Relaxed surfaces of GeTa2Zr6O18 (C2/c)

Miller indices refer to the conventional cell with roughly a = 47.8 Å, b = 5.1 Å, c = 5.4 Å, beta = 95.5°. A slab's termination, or an adsorbate's site, needn't be the most stable one. Unless it was free, the lattice is the bulk crystal's, which may come from another functional.

A (71-1) slab (8 Ge, 144 O, 16 Ta and 48 Zr atoms), relaxed in r2SCAN with the first 106 atoms held:
216
Lattice="7.4233 0 0 0.8083 26.3144 0 0 0 29.8265" pbc="T T F"
Ge 1.808 1.706 11.799
O 7.669 9.463 11.762
O 3.738 8.938 11.873
O 7.491 6.987 12.043
Zr 5.777 8.056 12.149
O 3.733 23.024 12.147
O 6.2 4.568 12.248
Ta 0.58 5.029 12.233
Ta 4.242 5.051 12.279
O 2.492 6.079 12.317
O 4.269 18.282 12.283
O 4.657 25.609 12.291
Zr 1.835 8.16 12.368
O 3.485 15.41 12.372
O 7.058 14.909 12.465
O 0.321 0.833 12.662
O 1.483 3.402 12.657
Zr 1.7 14.039 12.756
Zr 4.106 10.975 12.864
O 5.862 12.224 12.946
O 3.386 12.912 12.937
O 7.656 24.42 12.896
Zr 5.131 14.166 13.023
O 2.912 20.839 13.039
O 6.761 21.402 13.006
Zr 7.553 11.094 13.115
O 2.19 10.265 13.442
Zr 4.972 20.009 13.366
O 5.765 9.702 13.475
Zr 7.395 16.938 13.458
O 1.716 18.192 13.545
O 6.663 18.88 13.536
O 4.87 6.684 13.585
Zr 0.997 20.129 13.617
Zr 3.402 17.065 13.725
O 2.811 1.388 13.824
O 3.973 3.956 13.82
O 5.468 16.195 14.016
O 1.617 15.694 14.109
Zr 3.268 22.943 14.113
O 5.517 0.222 14.234
O 0.446 5.495 14.19
O 0.833 12.822 14.199
O 2.61 25.025 14.164
Ta 0.86 26.053 14.202
Ta 4.523 26.075 14.249
O 1.37 8.08 14.335
Zr 6.749 23.048 14.333
O 5.035 24.117 14.438
O 1.365 22.166 14.608
Ge 2.486 3.083 14.683
O 4.856 21.641 14.72
O 4.111 18.79 14.796
O 4.897 13.911 15.03
Ge 5.713 3.303 15.144
O 4.152 11.059 15.107
O 7.643 10.534 15.218
O 3.973 8.583 15.389
Zr 2.26 9.652 15.494
O 7.638 24.62 15.492
O 0.331 0.891 15.636
O 2.683 6.164 15.593
Ta 0.725 6.647 15.624
Ta 4.485 6.625 15.578
O 0.752 19.878 15.628
O 6.398 7.675 15.662
Zr 5.74 9.757 15.713
O 7.391 17.006 15.717
O 3.54 16.506 15.81
O 4.227 2.43 16.007
O 5.389 4.998 16.003
Zr 5.606 15.635 16.101
Zr 0.588 12.571 16.209
O 4.138 26.017 16.241
O 2.345 13.821 16.291
O 7.292 14.508 16.282
Zr 1.613 15.763 16.368
O 6.818 22.435 16.384
O 3.243 22.998 16.352
Zr 4.036 12.691 16.46
Zr 1.455 21.606 16.711
O 2.247 11.298 16.82
O 6.096 11.861 16.788
Zr 3.878 18.534 16.803
O 1.353 8.28 16.93
O 5.622 19.789 16.89
O 3.146 20.476 16.881
Zr 4.902 21.726 16.962
Zr 7.308 18.662 17.071
O 6.717 2.984 17.169
O 0.455 5.553 17.165
O 1.95 17.791 17.362
O 5.708 0.307 17.509
Ta 3.957 1.335 17.547
O 4.352 7.091 17.535
O 4.739 14.419 17.544
O 5.523 17.291 17.455
Zr 7.173 24.54 17.458
Ta 0.197 1.357 17.594
O 2 1.818 17.579
O 5.275 9.677 17.68
Zr 3.231 24.645 17.678
O 1.517 25.714 17.783
Ge 6.392 4.68 18.028
O 5.271 23.763 17.953
O 1.339 23.238 18.065
O 7.213 2.402 7.377
O 0.893 5.121 7.684
O 4.52 10.869 8.335
Ge 5.28 0.067 8.435
O 3.87 7.862 8.432
O 7.325 7.555 8.537
Ta 0.304 3.489 8.617
O 3.61 5.396 8.602
O 2.313 3.037 8.676
O 5.882 4.494 8.877
Zr 1.774 6.371 8.862
Zr 5.376 6.664 9.008
O 7.8 16.81 8.951
O 4.903 1.82 9.097
Ta 4.042 3.513 9.112
O 3.255 13.489 9.106
O 7.076 13.741 9.07
O 1.929 10.621 9.302
Zr 5.209 12.371 9.397
O 4.702 25.582 9.36
O 6.973 11.264 9.49
Zr 7.657 9.325 9.634
Zr 3.707 9.556 9.6
Zr 1.266 12.599 9.673
O 6.538 19.481 9.69
O 2.931 19.697 9.71
O 3.699 22.814 9.706
O 5.215 16.581 9.922
Zr 1.057 18.334 9.995
O 2.83 17.215 10.097
O 1.889 8.151 10.17
O 5.711 8.691 10.154
Zr 3.531 15.26 10.214
Zr 6.984 15.502 10.231
O 7.217 26.01 10.207
O 0.089 2.412 10.343
O 0.993 5.179 10.313
Zr 4.53 18.55 10.3
O 1.036 22.549 10.562
O 1.577 14.609 10.709
O 6.147 23.417 10.722
Ta 4.19 24.45 10.74
O 5.17 14.129 10.807
Zr 6.782 21.239 10.803
O 2.271 24.887 10.809
O 4.369 11.256 10.86
Zr 2.896 21.473 10.883
O 3.833 3.766 10.951
O 4.909 6.433 10.951
Ta 7.872 24.415 11.008
Ge 6.142 1.527 11.179
O 4.882 20.555 11.305
O 0.963 20.11 11.402
O 7.639 17.228 11.456
O 1.041 12.273 11.641
O 7.967 20.428 18.186
O 0.622 12.59 18.425
O 1.369 15.473 18.371
O 4.126 12.146 18.521
Ge 2.058 4.859 18.647
Ta 1.137 8.285 18.819
O 4.366 2.62 18.875
Zr 6.112 11.227 18.943
O 4.099 26.268 18.876
O 6.737 7.813 19.017
Zr 2.226 11.462 19.023
O 3.838 18.572 19.02
O 4.639 21.444 18.967
Ta 4.818 8.251 19.087
O 2.861 9.284 19.104
O 7.431 18.092 19.118
O 0.549 10.152 19.265
O 7.207 1.207 19.513
O 0.688 3.974 19.484
Zr 4.478 14.15 19.527
O 1.791 6.69 19.619
Zr 2.024 17.199 19.595
Zr 5.477 17.44 19.613
O 6.178 15.485 19.729
O 3.297 24.009 19.673
O 7.119 24.55 19.656
Zr 0.527 14.367 19.832
O 3.793 16.12 19.904
O 5.309 9.887 20.121
O 6.077 13.004 20.116
O 2.47 13.219 20.137
Zr 7.742 20.101 20.153
Zr 5.302 23.144 20.226
Zr 1.351 23.376 20.192
O 2.035 21.436 20.337
Zr 3.799 20.329 20.43
O 4.306 7.118 20.466
O 7.08 22.08 20.525
Ta 4.157 2.873 20.715
O 3.297 4.566 20.729
O 5.753 19.212 20.72
O 1.932 18.96 20.757
Zr 3.632 26.036 20.819
O 2.317 1.892 20.95
O 1.208 15.891 20.876
Zr 6.425 0.015 20.965
O 4.59 0.99 21.225
Ta 0.473 2.897 21.21
O 5.886 3.349 21.151
O 1.683 25.145 21.289
Ge 2.919 6.319 21.392
O 5.138 24.838 21.395
O 4.488 21.832 21.492
O 7.307 1.265 22.142
O 0.987 3.984 22.449

A (001) slab (4 Ge, 72 O, 8 Ta and 24 Zr atoms), relaxed in r2SCAN with the first 44 atoms held:
108
Lattice="5.11 0 0 2.555 23.8674 0 0 0 26.119" pbc="T T F"
O 7.459 22.324 10.893
O 4.789 10.535 10.969
Ta 3.797 3.701 11.077
Zr 3.641 8.837 11.238
O 4.79 15.724 11.32
O 4.801 21.046 11.517
Zr 1.11 6.532 11.567
Zr 3.628 14.023 11.584
Ge 1.63 0.94 11.72
O 2.246 4.701 11.923
Zr 6.183 11.725 11.857
Zr 3.665 19.215 11.873
O 2.235 10.023 12.12
Zr 6.196 16.911 12.202
Ta 6.352 22.046 12.363
O 4.904 3.424 12.548
O 2.234 15.212 12.471
O 5.116 8.075 12.561
O 7.192 20.216 12.638
O 5.5 23.733 12.633
O 2.609 7.58 12.858
O 5.088 13.243 12.94
O 2.576 12.773 13.179
O 5.056 18.435 13.261
O 2.165 2.283 13.486
O 5.583 5.8 13.481
O 5.431 10.804 13.648
O 2.549 17.94 13.558
O 2.761 22.592 13.572
Ta 1.313 3.969 13.756
Zr 1.469 9.105 13.917
O 5.43 15.993 13.999
Zr 4 6.8 14.246
O 5.419 21.314 14.196
Zr 6.592 14.291 14.263
Ge 3.48 1.208 14.399
Zr 4.037 11.993 14.535
O 2.864 4.97 14.602
Zr 6.555 19.484 14.552
O 2.875 10.292 14.799
Zr 4.024 17.179 14.881
Ta 3.868 22.315 15.042
O 2.876 15.481 15.15
O 5.316 3.692 15.226
O 1.372 3.004 7.088
O 2.461 7.614 7.645
O 5.069 5.551 7.762
O 2.731 12.695 7.968
O 5.287 10.468 8.084
O 2.825 17.643 8.271
Ta 0.95 4.053 8.388
O 2.907 22.152 8.396
O 5.425 15.457 8.472
Zr 1.291 8.873 8.641
O 5.448 20.325 8.636
Zr 3.623 6.455 8.79
Zr 1.491 13.86 8.978
Zr 3.912 11.496 9.097
O 2.563 4.737 9.228
Zr 6.767 18.846 9.263
Ge 7.074 23.578 9.332
Zr 4.079 16.549 9.438
O 2.703 9.942 9.496
Ta 4.258 21.498 9.487
O 4.971 3.145 9.649
O 4.867 7.964 9.647
O 5.257 23.077 9.673
O 2.819 15.023 9.825
O 3.057 19.964 10.031
O 5.082 12.993 10.119
O 2.324 7.497 10.255
O 5.214 18.095 10.454
O 2.486 12.586 10.581
O 4.636 5.597 10.711
O 2.814 2.112 10.914
O 2.595 17.679 10.94
O 2.296 0.036 15.206
O 5.07 8.337 15.179
O 3.029 20.418 15.408
O 5.179 13.43 15.538
O 2.451 7.921 15.665
O 5.341 18.519 15.864
O 2.583 13.023 16
O 4.608 6.052 16.088
O 4.846 10.992 16.294
O 2.408 2.938 16.446
O 2.798 18.052 16.472
O 2.694 22.87 16.47
Ta 3.407 4.517 16.632
O 4.962 16.074 16.623
Zr 3.586 9.467 16.681
Ge 0.59 2.438 16.787
Zr 0.898 7.17 16.856
O 5.102 21.278 16.891
Zr 3.753 14.519 17.022
Zr 6.174 12.156 17.141
Zr 4.042 19.56 17.329
O 2.217 5.691 17.483
Zr 6.374 17.143 17.478
O 2.24 10.558 17.647
O 4.758 3.864 17.723
Ta 6.715 21.963 17.731
O 4.84 8.373 17.848
O 2.378 15.548 18.035
O 4.934 13.32 18.151
O 2.596 20.465 18.357
O 5.204 18.401 18.474
O 6.293 23.012 19.031

A (111) slab (6 Ge, 108 O, 12 Ta and 36 Zr atoms), relaxed in r2SCAN with the first 64 atoms held:
162
Lattice="7.4233 0 0 0.0319 24.0037 0 0 0 28.3028" pbc="T T F"
O 7.241 13.553 11.747
O 2.467 16.72 11.717
O 6.862 18.545 11.907
O 5.549 20.837 11.931
O 2.843 22.034 12.241
O 1.483 0.352 12.395
O 6.2 1.549 12.705
O 4.887 3.841 12.728
Ta 0.58 1.94 12.949
O 1.859 5.666 12.918
O 4.509 8.833 12.888
Ta 4.242 1.932 13
O 3.881 13.993 13.044
Zr 0.2 7.064 13.121
O 1.229 10.827 13.118
O 5.708 6.152 13.205
O 5.079 11.294 13.32
Zr 7.007 12.222 13.271
O 0.563 15.963 13.273
O 3.362 19.287 13.308
Zr 3.648 7.023 13.396
O 4.494 16.461 13.473
Zr 6.397 17.382 13.495
O 0.363 20.611 13.469
O 2.492 2.764 13.605
Zr 3.014 12.179 13.564
O 3.973 0.165 13.669
Zr 2.455 17.347 13.736
O 0.067 3.671 13.884
O 1.957 8.055 13.885
Ge 2.518 22.962 13.899
O 1.328 13.216 14.042
O 6.904 8.631 14.261
O 6.275 13.791 14.418
O 0.741 18.176 14.419
Ge 5.745 22.888 14.404
Zr 5.777 4.5 14.567
O 4.259 21.682 14.634
Zr 5.217 9.668 14.739
O 5.74 19.082 14.698
O 0.446 1.236 14.834
Zr 1.835 4.464 14.807
O 3.738 5.385 14.83
Zr 4.584 14.824 14.907
O 4.87 2.56 14.995
O 0.246 5.884 15.03
Zr 1.225 9.625 15.032
O 3.152 10.553 14.983
O 2.524 15.695 15.098
O 7.003 11.02 15.185
Zr 0.608 14.783 15.182
O 4.351 7.853 15.259
Ta 3.989 19.915 15.303
O 3.723 13.014 15.414
O 6.372 16.18 15.384
Ta 0.229 19.907 15.354
O 3.344 18.006 15.575
O 2.032 20.298 15.598
O 6.749 21.494 15.908
O 5.421 23.817 16.062
O 2.683 1.01 16.372
O 1.37 3.301 16.395
O 5.765 5.127 16.586
O 0.991 8.294 16.556
O 7.15 2.073 7.589
Ge 6.567 0.306 8.08
O 4.9 1.051 8.514
O 2.288 2.199 8.877
O 0.823 4.479 9.134
Ta 0.368 2.654 9.218
O 0.585 9.28 9.183
O 5.486 6.328 9.311
O 7.375 14.477 9.358
Ta 4.027 2.315 9.537
O 4.847 11.553 9.455
O 1.9 6.793 9.585
O 1.269 11.935 9.611
Zr 3.818 7.496 9.724
O 4.19 16.866 9.729
O 0.667 17.169 9.736
Zr 7.271 7.574 9.772
O 6.892 19.775 9.775
O 0.053 0.781 9.857
O 5.88 3.245 9.909
Zr 3.187 12.696 9.854
Zr 6.64 12.76 9.925
O 3.6 4.207 10.096
O 5.494 8.69 10.144
Zr 2.531 17.966 10.116
Zr 6.114 18.027 10.108
O 4.879 13.89 10.295
O 4.2 19.281 10.328
O 3.069 9.242 10.491
O 2.448 14.444 10.601
Ge 1.54 23.61 10.557
Zr 1.823 5.013 10.811
Zr 1.249 10.185 10.859
Zr 5.44 4.968 11.017
Zr 0.611 15.365 11.033
O 0.355 22.264 10.974
O 1.888 19.688 11.101
O 3.811 1.546 11.211
O 7.294 5.917 11.221
O 0.959 3.09 11.33
Zr 4.814 10.194 11.321
O 6.723 11.088 11.316
O 3.817 6.39 11.371
O 6.098 16.253 11.441
O 3.132 11.598 11.508
Zr 4.199 15.374 11.464
O 0.394 8.409 11.575
Ta 0.029 20.555 11.555
Ta 3.721 20.444 11.852
Ta 4.511 1.402 16.451
Ta 0.78 1.291 16.748
O 0.414 13.438 16.728
Zr 4.032 6.472 16.838
O 5.099 10.249 16.795
O 2.134 5.594 16.862
O 4.415 15.457 16.932
O 1.509 10.759 16.987
Zr 3.417 11.653 16.981
O 7.273 18.757 16.973
O 0.938 15.93 17.082
O 4.421 20.3 17.092
O 6.344 2.159 17.202
Zr 0.197 6.482 17.269
Zr 2.791 16.878 17.286
O 0.486 23.586 17.329
Zr 6.983 11.662 17.444
Zr 6.408 16.834 17.492
O 5.784 7.403 17.702
Ge 6.724 22.24 17.746
O 5.163 12.605 17.812
O 4.031 2.566 17.974
O 3.353 7.957 18.008
Zr 2.117 3.82 18.195
Zr 5.701 3.881 18.187
O 2.738 13.157 18.159
O 4.631 17.64 18.207
Zr 1.592 9.087 18.378
Zr 5.045 9.151 18.449
O 2.352 18.602 18.394
O 0.755 21.065 18.445
O 1.34 2.071 18.527
Zr 0.96 14.272 18.53
O 0.141 4.678 18.567
O 4.042 4.981 18.574
Zr 4.414 14.351 18.579
O 6.962 9.911 18.692
O 6.332 15.053 18.718
O 3.385 10.294 18.848
Ta 4.205 19.532 18.766
O 0.856 7.369 18.945
O 2.746 15.519 18.992
O 0.224 12.567 19.12
Ta 0.44 19.193 19.085
O 7.409 17.368 19.169
O 5.943 19.648 19.426
O 3.332 20.796 19.788
Ge 1.665 21.541 20.223
O 1.082 19.774 20.714

A (110) slab (6 Ge, 108 O, 12 Ta and 36 Zr atoms), relaxed in r2SCAN with the first 90 atoms held:
162
Lattice="5.3846 0 0 -2.3807 23.8854 0 0 0 32.0822" pbc="T T F"
O 1.802 4.036 11.929
Ta -1.399 20.403 11.965
O 1.598 11.506 12.236
O 2.962 14.153 12.22
O 1.136 8.986 12.309
O -1.095 11.502 12.278
Ta 1.71 2.108 12.567
Ge 1.658 23.164 12.581
Zr 3.633 4.882 12.661
O 0.76 16.615 12.752
O 2.235 19.397 12.795
O 0.27 14.085 12.857
O 3.452 16.603 12.86
O -1.835 21.954 12.989
O 2.147 0.375 13.237
Zr 2.827 9.994 13.174
Zr 1.038 7.156 13.267
O -0.457 19.331 13.41
O 3.461 2.914 13.592
Zr 1.965 15.089 13.735
Zr 0.177 12.251 13.827
O 0.857 21.87 13.764
O 4.839 0.292 14.012
O -0.448 5.642 14.142
O 2.734 8.161 14.145
O 0.769 2.848 14.206
O 2.244 5.631 14.249
Zr -0.629 17.364 14.341
Ta 1.294 20.138 14.435
Ge -1.035 22.966 14.421
O 4.099 10.744 14.723
O 1.868 13.26 14.692
O 0.042 8.092 14.782
O 1.406 10.739 14.766
Ta 4.402 1.842 15.036
O 1.202 18.21 15.073
O -0.824 13.191 15.331
O 0.514 15.817 15.284
O 3.206 15.816 15.297
Zr 3.731 6.924 15.426
Zr 0.941 4.573 15.534
O 2.729 20.439 15.581
Zr 2.869 12.021 15.962
O -1.49 18.109 16.013
O 0.037 20.395 15.991
O 2.967 1.304 16.092
O 4.494 3.59 16.07
Zr 0.135 9.677 16.12
O 0.275 1.26 16.502
Zr 2.063 17.126 16.548
Zr -0.727 14.775 16.656
O -0.202 5.883 16.785
O 2.49 5.882 16.798
O 3.828 8.508 16.751
O 1.802 3.489 17.009
Ta -1.399 19.857 17.046
O 1.598 10.96 17.316
O 2.962 13.607 17.3
O 1.136 8.439 17.39
O 4.29 10.955 17.359
Ta 1.71 1.561 17.647
Zr 3.633 4.335 17.741
Ge 1.658 22.618 17.661
O 0.76 16.068 17.833
O 0.27 13.538 17.938
O 3.452 16.057 17.941
O 2.235 18.851 17.876
O -1.835 21.407 18.07
Zr 1.038 6.61 18.348
Zr 2.827 9.448 18.255
O -0.234 23.714 18.318
O -0.457 18.785 18.49
O 3.461 2.368 18.672
Zr 1.965 14.543 18.815
O 0.857 21.324 18.845
Zr 0.177 11.705 18.908
O 2.459 23.631 19.093
O -0.448 5.096 19.222
O 2.734 7.614 19.225
O 0.769 2.302 19.287
O 2.244 5.084 19.33
Zr -0.629 16.817 19.421
Ta 1.294 19.591 19.516
Ge -1.035 22.42 19.502
O 1.406 10.193 19.847
O 4.099 10.197 19.804
O 1.868 12.713 19.773
O 0.042 7.546 19.863
Ta 4.402 1.296 20.117
O 1.202 17.663 20.153
O 0.617 14.354 7.625
O 3.101 16.747 7.822
O 1.292 22.138 8.533
O -0.207 19.513 8.621
Zr 1.71 15.631 8.726
Ge 0.49 23.795 8.733
O 4.243 1.113 8.773
Zr 0.286 12.844 8.92
Zr -1.298 17.885 9.146
O 2.442 6.309 9.336
O 0.675 3.471 9.354
Ta 1.207 20.511 9.505
O -1.133 11.429 9.596
O 2.066 18.72 9.601
O -0.102 8.531 9.658
O 1.461 11.344 9.681
O 1.845 13.882 9.781
O 0.281 16.591 9.9
Ta 4.624 2.408 10.135
O -0.862 13.872 10.174
Zr 1.198 5.171 10.373
Zr 3.783 7.461 10.4
O 3.002 16.304 10.366
O 2.821 20.955 10.567
O 4.228 4.194 10.843
Zr 0.122 10.165 10.841
Zr 2.926 12.448 10.85
O 0.186 20.918 11.006
O 2.971 1.879 11.093
O -1.337 18.565 11.119
O 0.248 1.591 11.467
O -0.151 6.397 11.537
O 3.657 9.129 11.504
Zr 2.088 17.715 11.52
Zr -0.785 15.321 11.576
O 2.561 6.451 11.864
O 0.443 15.248 20.219
Zr 3.789 6.378 20.507
O 3.155 15.302 20.546
Zr 0.916 3.984 20.563
O -0.653 12.57 20.579
O 2.756 20.108 20.615
O 4.341 3.134 20.963
O 0.033 19.82 20.989
O 2.817 0.781 21.076
Zr 0.078 9.251 21.232
Zr 2.882 11.534 21.241
O -1.225 17.505 21.24
O 0.182 0.744 21.515
O 0.002 5.395 21.716
Zr -0.779 14.238 21.682
Zr 1.806 16.528 21.709
O 3.866 7.827 21.908
Ta -1.62 19.291 21.948
O 2.723 5.108 22.182
O 1.159 7.817 22.301
O 1.543 10.355 22.401
O 3.106 13.168 22.424
O 0.938 2.979 22.481
O 4.137 10.27 22.487
Ta 1.797 1.188 22.578
O 0.561 15.39 22.746
O 2.329 18.228 22.729
Zr 4.302 3.814 22.937
Zr 2.718 8.855 23.162
O -1.24 20.586 23.309
Ge 0.133 21.789 23.349
Zr 1.294 6.068 23.357
O 3.211 2.186 23.462
O -0.669 23.446 23.549
O -0.097 4.952 24.26
O 2.387 7.345 24.457

A (31-1) slab (6 Ge, 108 O, 12 Ta and 36 Zr atoms), relaxed in r2SCAN with the first 66 atoms held:
162
Lattice="7.4233 0 0 0.4201 24.0699 0 0 0 27.103" pbc="T T F"
Zr 4.584 16.584 11.254
O 6.372 18.021 11.295
O 0.964 4.326 11.417
Ge 6.004 0.562 11.471
Zr 0.608 16.629 11.528
O 3.963 3.016 11.668
O 4.268 22.262 11.778
Zr 0.2 8.648 11.917
Ge 1.808 0.645 11.975
O 7.267 20.951 12.028
O 1.859 7.256 12.151
Zr 3.648 8.694 12.192
O 5.708 7.806 12.276
O 1.957 9.826 12.343
O 3.723 15.015 12.289
O 4.887 5.459 12.526
O 6.904 10.489 12.526
O 3.152 12.539 12.628
O 0.742 23.636 12.561
Zr 5.217 11.622 12.665
O 7.003 13.046 12.678
Zr 2.879 19.195 12.787
Zr 1.225 11.67 12.957
O 4.468 17.775 13.008
O 0.977 18.311 13.046
Zr 6.36 19.234 13.027
O 6.2 3.269 13.202
O 1.483 2.035 13.271
Ta 0.58 3.716 13.315
Ta 4.242 3.724 13.366
O 0.363 15.829 13.39
O 4.647 20.232 13.425
O 2.222 21.18 13.415
O 2.492 4.701 13.688
O 7.491 5.649 13.678
O 4.351 10.052 13.713
Ta 0.472 22.157 13.737
Ta 4.134 22.165 13.788
O 3.231 23.846 13.832
O 5.937 22.612 13.901
Zr 5.777 6.647 14.076
O 3.738 7.571 14.057
O 0.246 8.106 14.095
Zr 3.489 14.211 14.146
Zr 1.835 6.687 14.316
O 5.135 12.836 14.425
Zr 6.92 14.259 14.438
O 3.973 2.245 14.542
O 1.562 13.342 14.475
O 5.234 15.393 14.577
O 7.25 20.422 14.577
O 0.991 10.867 14.814
O 2.757 16.055 14.76
O 6.43 18.075 14.827
Zr 1.066 17.188 14.911
O 2.855 18.625 14.952
Ge 2.486 1.166 15.128
O 4.87 4.93 15.075
Zr 4.514 17.233 15.186
O 0.446 3.62 15.325
O 0.751 22.865 15.435
Ge 5.713 1.249 15.632
Zr 4.106 9.252 15.575
O 3.75 21.555 15.686
O 5.765 7.86 15.808
Zr 7.553 9.298 15.849
O 0.667 9.857 7.545
O 7.154 2.302 8.03
Ge 5.31 0.052 8.264
O 5.431 9.503 8.335
O 5.512 6.959 8.522
O 1.836 7.405 8.546
Zr 7.268 8.333 8.534
Zr 3.768 8.119 8.562
O 3.303 20.366 8.578
O 0.752 4.895 8.901
O 4.302 23.089 8.91
O 3.035 9.921 9.018
Zr 1.293 11.094 8.976
O 6.811 12.228 8.98
O 3.139 12.405 8.987
O 0.573 20.178 9.141
O 4.808 1.517 9.336
Zr 4.771 11.186 9.335
O 2.232 2.694 9.418
O 0.655 17.671 9.374
O 4.525 17.952 9.378
Zr 2.54 18.753 9.442
Zr 6.366 18.794 9.402
Ta 0.247 3.1 9.486
O 3.576 5.083 9.733
Ta 3.984 3.126 9.82
O 3.884 15.295 9.8
O 5.841 4.076 9.949
O 5.672 20.673 9.906
O 6.745 23.324 9.922
Ta 3.795 21.68 9.971
O 0.331 9.592 10.057
Zr 1.707 5.918 10.244
O 1.9 22.255 10.205
Ta 7.569 21.648 10.27
O 7.287 7.077 10.401
Zr 5.437 6.057 10.481
O 3.835 7.518 10.452
Zr 7.045 13.54 10.583
Zr 3.084 13.773 10.667
O 1.282 14.842 10.717
O 1.242 12.248 10.816
O 7.364 1.669 10.899
O 5.1 12.752 10.855
O 6.328 15.486 11.012
O 2.947 19.988 10.98
O 4.59 10.259 11.126
O 2.569 17.504 11.227
O 2.145 8.377 15.876
O 7.548 15.623 15.977
O 1.767 5.893 16.123
O 5.809 10.395 16.091
O 4.353 0.143 16.204
O 7.037 13.129 16.248
O 3.472 13.633 16.287
O 3.432 11.039 16.386
Zr 1.63 12.109 16.436
Zr 5.093 12.341 16.52
Zr 6.701 19.825 16.622
O 0.879 18.364 16.651
O 4.85 18.804 16.702
Ta 4.568 4.233 16.833
O 2.815 3.626 16.898
Zr 3.007 19.964 16.859
O 4.383 16.29 17.046
Ta 0.919 4.202 17.132
O 5.393 2.557 17.181
O 6.465 5.208 17.197
O 6.297 21.806 17.154
O 0.83 10.586 17.303
Ta 0.73 22.755 17.283
O 1.139 20.798 17.37
Ta 4.467 22.781 17.617
Zr 2.174 7.129 17.661
Zr 5.772 7.087 17.701
O 0.189 7.929 17.725
O 4.059 8.21 17.729
O 2.482 23.187 17.685
O 6.909 0.294 17.767
Zr 7.366 14.695 17.768
O 4.141 5.703 17.962
O 1.575 13.476 18.116
O 5.327 13.653 18.123
Zr 3.421 14.787 18.128
O 1.679 15.961 18.085
O 0.412 2.792 18.193
O 3.962 20.986 18.202
O 1.411 5.515 18.525
Zr 0.946 17.763 18.541
Zr 4.87 17.549 18.569
O 2.878 18.477 18.557
O 6.626 18.922 18.581
Ge 6.408 1.76 18.839
O 6.706 16.378 18.768
O 4.984 23.58 19.073
O 4.047 16.024 19.558
